Relaxed crystal structures

VCu3P2 (R-3m), relaxed in r2SCAN+rVV10:
{"group": "R-3m", "cell": {"a": 3.707, "c": 21.754}, "sites": [["V", "3a", 0, 0, 0], ["Cu", "3b", 0, 0, 0.5], ["Cu", "6c", 0, 0, 0.2397], ["P", "6c", 0, 0, 0.3981]]}

VCu3P2 (P42/mcm), relaxed in r2SCAN+rVV10:
{"group": "P4_2/mcm", "cell": {"a": 5.454, "c": 5.528}, "sites": [["V", "2b", 0, 0, 0.25], ["Cu", "2d", 0.5, 0.5, 0.25], ["Cu", "4e", 0, 0.5, 0.25], ["P", "4i", 0.2466, 0.2466, 0]]}

VCu3P2 (Pmc21), relaxed in r2SCAN+rVV10:
{"group": "Pmc2_1", "cell": {"a": 3.454, "b": 7.628, "c": 11.938}, "sites": [["V", "2a", 0, -0.048, 0.1667], ["V", "2b", 0.5, 0.0159, 0.4326], ["P", "2a", 0, 0.1631, 0.0179], ["P", "2a", 0, 0.7917, -0.0072], ["P", "2b", 0.5, 0.13, 0.2511], ["P", "2b", 0.5, 0.8121, 0.2715], ["Cu", "2b", 0.5, 0.3223, -0.0565], ["Cu", "2a", 0, 0.3111, 0.187], ["Cu", "2b", 0.5, 0.3645, 0.3756], ["Cu", "2a", 0, 0.4955, 0.5172], ["Cu", "2b", 0.5, 0.4498, 0.6604], ["Cu", "2a", 0, 0.4122, 0.8004]]}

VCu3P2 (C2/m), relaxed in r2SCAN+rVV10:
{"group": "C2/m", "cell": {"a": 8.387, "b": 3.146, "c": 68.601, "beta": 95.27}, "sites": [["V", "4i", 0.9131, 0, 0.0634], ["V", "4i", 0.7381, 0, 0.0275], ["V", "4i", 0.5644, 0, 0.1543], ["V", "4i", 0.3892, 0, 0.1183], ["V", "4i", 0.2153, 0, 0.245], ["V", "4i", 0.0405, 0, 0.2092], ["P", "4i", 0.1914, 0, 0.0543], ["P", "4i", 0.4597, 0, 0.0365], ["P", "4i", 0.5188, 0, 0.0881], ["P", "4i", 0.1323, 0, 0.0028], ["P", "4i", 0.8425, 0, 0.1452], ["P", "4i", 0.1109, 0, 0.1274], ["P", "4i", 0.1703, 0, 0.1789], ["P", "4i", 0.7834, 0, 0.0937], ["P", "4i", 0.4923, 0, 0.2359], ["P", "4i", 0.7629, 0, 0.2184], ["P", "4i", 0.7865, 0, 0.2711], ["P", "4i", 0.4343, 0, 0.1846], ["Cu", "4i", 0.0924, 0, 0.2806], ["Cu", "4i", 0.4063, 0, 0.2944], ["Cu", "4i", 0.7109, 0, 0.3068], ["Cu", "4i", 0.0213, 0, 0.3195], ["Cu", "4i", 0.3293, 0, 0.3319], ["Cu", "4i", 0.6379, 0, 0.3443], ["Cu", "4i", 0.947, 0, 0.3569], ["Cu", "4i", 0.2555, 0, 0.3692], ["Cu", "4i", 0.5648, 0, 0.3817], ["Cu", "4i", 0.8734, 0, 0.3941], ["Cu", "4i", 0.1825, 0, 0.4066], ["Cu", "4i", 0.4912, 0, 0.419], ["Cu", "4i", 0.8004, 0, 0.4315], ["Cu", "4i", 0.1091, 0, 0.4439], ["Cu", "4i", 0.4183, 0, 0.4564], ["Cu", "4i", 0.7272, 0, 0.4688], ["Cu", "4i", 0.0365, 0, 0.4813], ["Cu", "4i", 0.3453, 0, 0.4937]]}

VCu3P2 (P21/m), relaxed in r2SCAN+rVV10:
{"group": "P2_1/m", "cell": {"a": 6.109, "b": 3.653, "c": 7.048, "beta": 95.4}, "sites": [["V", "2e", 0.0431, 0.25, 0.6757], ["Cu", "2e", 0.4909, 0.25, 0.8691], ["Cu", "2e", 0.1382, 0.25, 0.0716], ["Cu", "2e", 0.6164, 0.25, 0.4199], ["P", "2e", 0.7601, 0.25, 0.1239], ["P", "2e", 0.2333, 0.25, 0.394]]}

Cu3P (Cmcm), relaxed in r2SCAN+rVV10:
{"group": "Cmcm", "cell": {"a": 3.819, "b": 7.44, "c": 6.972}, "sites": [["Cu", "8f", 0, 0.1537, 0.0706], ["Cu", "4c", 0, 0.4653, 0.25], ["P", "4c", 0, 0.7755, 0.25]]}

VCu3P2 (P4/nmm), relaxed in r2SCAN+rVV10:
{"group": "P4/nmm", "origin": 2, "cell": {"a": 3.797, "c": 11.29}, "sites": [["V", "2a", 0.75, 0.25, 0], ["Cu", "2b", 0.75, 0.25, 0.5], ["Cu", "4f", 0.75, 0.25, 0.2559], ["P", "2c", 0.25, 0.25, 0.1288], ["P", "2c", 0.25, 0.25, 0.622]]}

VCu3P2 (P-4m2), relaxed in r2SCAN+rVV10:
{"group": "P-4m2", "cell": {"a": 3.86, "c": 5.543}, "sites": [["V", "1a", 0, 0, 0], ["Cu", "1b", 0.5, 0.5, 0], ["Cu", "1c", 0.5, 0.5, 0.5], ["Cu", "1d", 0, 0, 0.5], ["P", "2g", 0, 0.5, 0.248]]}

VCu3P2 (Cm), relaxed in r2SCAN+rVV10:
{"group": "Cm", "cell": {"a": 8.409, "b": 3.15, "c": 68.008, "beta": 93.76}, "sites": [["V", "2a", 0.9131, 0, 0.0634], ["V", "2a", 0.7461, 0, 0.0272], ["V", "2a", 0.5443, 0, 0.1548], ["V", "2a", 0.3773, 0, 0.1187], ["V", "2a", 0.1747, 0, 0.2466], ["V", "2a", 0.0079, 0, 0.2101], ["V", "2a", 0.1149, 0, 0.9358], ["V", "2a", 0.282, 0, 0.972], ["V", "2a", 0.4838, 0, 0.8444], ["V", "2a", 0.6507, 0, 0.8806], ["V", "2a", 0.8462, 0, 0.7546], ["V", "2a", 1.0176, 0, 0.789], ["P", "2a", 0.1936, 0, 0.0543], ["P", "2a", 0.4656, 0, 0.0364], ["P", "2a", 0.5136, 0, 0.0883], ["P", "2a", 0.1456, 0, 0.0024], ["P", "2a", 0.8249, 0, 0.1457], ["P", "2a", 0.0967, 0, 0.1278], ["P", "2a", 0.1446, 0, 0.1797], ["P", "2a", 0.7768, 0, 0.0938], ["P", "2a", 0.4541, 0, 0.2369], ["P", "2a", 0.7264, 0, 0.2191], ["P", "2a", 0.7902, 0, 0.2701], ["P", "2a", 0.4081, 0, 0.1851], ["P", "2a", 0.0563, 0, 0.278], ["P", "2a", 0.8344, 0, 0.945], ["P", "2a", 0.5624, 0, 0.9629], ["P", "2a", 0.5144, 0, 0.911], ["P", "2a", 0.8825, 0, 0.9968], ["P", "2a", 0.203, 0, 0.8535], ["P", "2a", 0.9313, 0, 0.8715], ["P", "2a", 0.8833, 0, 0.8195], ["P", "2a", 0.2512, 0, 0.9054], ["P", "2a", 0.5599, 0, 0.7594], ["P", "2a", 0.2984, 0, 0.7808], ["P", "2a", 0.6186, 0, 0.814], ["Cu", "2a", 0.4017, 0, 0.2949], ["Cu", "2a", 0.6891, 0, 0.3034], ["Cu", "2a", 0.0049, 0, 0.3202], ["Cu", "2a", 0.3042, 0, 0.3304], ["Cu", "2a", 0.6167, 0, 0.3442], ["Cu", "2a", 0.919, 0, 0.3562], ["Cu", "2a", 0.2277, 0, 0.369], ["Cu", "2a", 0.533, 0, 0.3813], ["Cu", "2a", 0.8402, 0, 0.394], ["Cu", "2a", 0.1462, 0, 0.4063], ["Cu", "2a", 0.4531, 0, 0.4189], ["Cu", "2a", 0.7589, 0, 0.4314], ["Cu", "2a", 0.0654, 0, 0.4439], ["Cu", "2a", 0.3715, 0, 0.4564], ["Cu", "2a", 0.678, 0, 0.469], ["Cu", "2a", -0.0159, 0, 0.4814], ["Cu", "2a", 0.2908, 0, 0.494], ["Cu", "2a", 0.5972, 0, 0.5064], ["Cu", "2a", 0.9038, 0, 0.519], ["Cu", "2a", 0.21, 0, 0.5315], ["Cu", "2a", 0.5167, 0, 0.544], ["Cu", "2a", 0.8232, 0, 0.5565], ["Cu", "2a", 0.1295, 0, 0.569], ["Cu", "2a", 0.4359, 0, 0.5815], ["Cu", "2a", 0.7424, 0, 0.594], ["Cu", "2a", 0.0487, 0, 0.6065], ["Cu", "2a", 0.355, 0, 0.619], ["Cu", "2a", 0.6615, 0, 0.6315], ["Cu", "2a", -0.0325, 0, 0.644], ["Cu", "2a", 0.274, 0, 0.6566], ["Cu", "2a", 0.5799, 0, 0.669], ["Cu", "2a", 0.8866, 0, 0.6816], ["Cu", "2a", 0.1901, 0, 0.694], ["Cu", "2a", 0.5006, 0, 0.707], ["Cu", "2a", 0.8073, 0, 0.7181], ["Cu", "2a", 0.115, 0, 0.7328]]}

VCu3P2 (P21), relaxed in r2SCAN+rVV10:
{"group": "P2_1", "cell": {"a": 6.346, "b": 6.2, "c": 15.581, "beta": 96.71}, "sites": [["V", "2a", 0.0998, 0, 0.4161], ["V", "2a", 0.1512, 0.8831, 0.591], ["V", "2a", 0.3487, 0.3866, 0.4073], ["V", "2a", 0.3976, 0.5026, 0.5835], ["Cu", "2a", 0.0479, 0.8946, 0.2502], ["Cu", "2a", 0.076, 0.2593, 0.1633], ["Cu", "2a", 0.1013, 0.1617, 0.0103], ["Cu", "2a", 0.1426, 0.4635, 0.9006], ["Cu", "2a", 0.2078, 0.9967, 0.7563], ["Cu", "2a", 0.2529, 0.51, 0.0643], ["Cu", "2a", 0.2492, 0.8281, 0.9541], ["Cu", "2a", 0.2581, 0.8954, 0.1261], ["Cu", "2a", 0.342, 0.5501, 0.2319], ["Cu", "2a", 0.403, 0.168, 0.8892], ["Cu", "2a", 0.4398, 0.3971, 0.7507], ["Cu", "2a", 0.4973, 0.2422, 0.1567], ["P", "2a", 0.0195, 0.1254, 0.8616], ["P", "2a", 0.071, 0.259, 0.3073], ["P", "2a", 0.1177, 0.6287, 0.4768], ["P", "2a", 0.1688, 0.26, 0.647], ["P", "2a", 0.3334, 0.7614, 0.3513], ["P", "2a", 0.3806, 0.1301, 0.522], ["P", "2a", 0.4357, 0.7604, 0.6966], ["P", "2a", 0.4874, 0.516, 0.9563]]}

VCu3P2 (P21), relaxed in r2SCAN:
{"group": "P2_1", "cell": {"a": 6.383, "b": 6.216, "c": 15.627, "beta": 96.77}, "sites": [["V", "2a", 0.0997, 0, 0.4161], ["V", "2a", 0.1512, 0.8847, 0.5909], ["V", "2a", 0.3484, 0.388, 0.4074], ["V", "2a", 0.3976, 0.5027, 0.5834], ["Cu", "2a", 0.0486, 0.8954, 0.2504], ["Cu", "2a", 0.0753, 0.261, 0.1635], ["Cu", "2a", 0.0985, 0.1629, 0.0102], ["Cu", "2a", 0.1412, 0.4642, 0.9011], ["Cu", "2a", 0.2068, 0.9974, 0.756], ["Cu", "2a", 0.2543, 0.5111, 0.0647], ["Cu", "2a", 0.2525, 0.8298, 0.9544], ["Cu", "2a", 0.2579, 0.8972, 0.126], ["Cu", "2a", 0.3421, 0.5513, 0.2322], ["Cu", "2a", 0.4027, 0.1703, 0.8884], ["Cu", "2a", 0.4422, 0.3987, 0.7499], ["Cu", "2a", 0.4969, 0.2435, 0.1573], ["P", "2a", 0.0197, 0.1261, 0.8619], ["P", "2a", 0.0709, 0.2598, 0.3077], ["P", "2a", 0.1177, 0.6291, 0.4772], ["P", "2a", 0.169, 0.2616, 0.6473], ["P", "2a", 0.3331, 0.7625, 0.3515], ["P", "2a", 0.3805, 0.1306, 0.5216], ["P", "2a", 0.4356, 0.7624, 0.696], ["P", "2a", 0.4856, 0.5164, 0.9552]]}
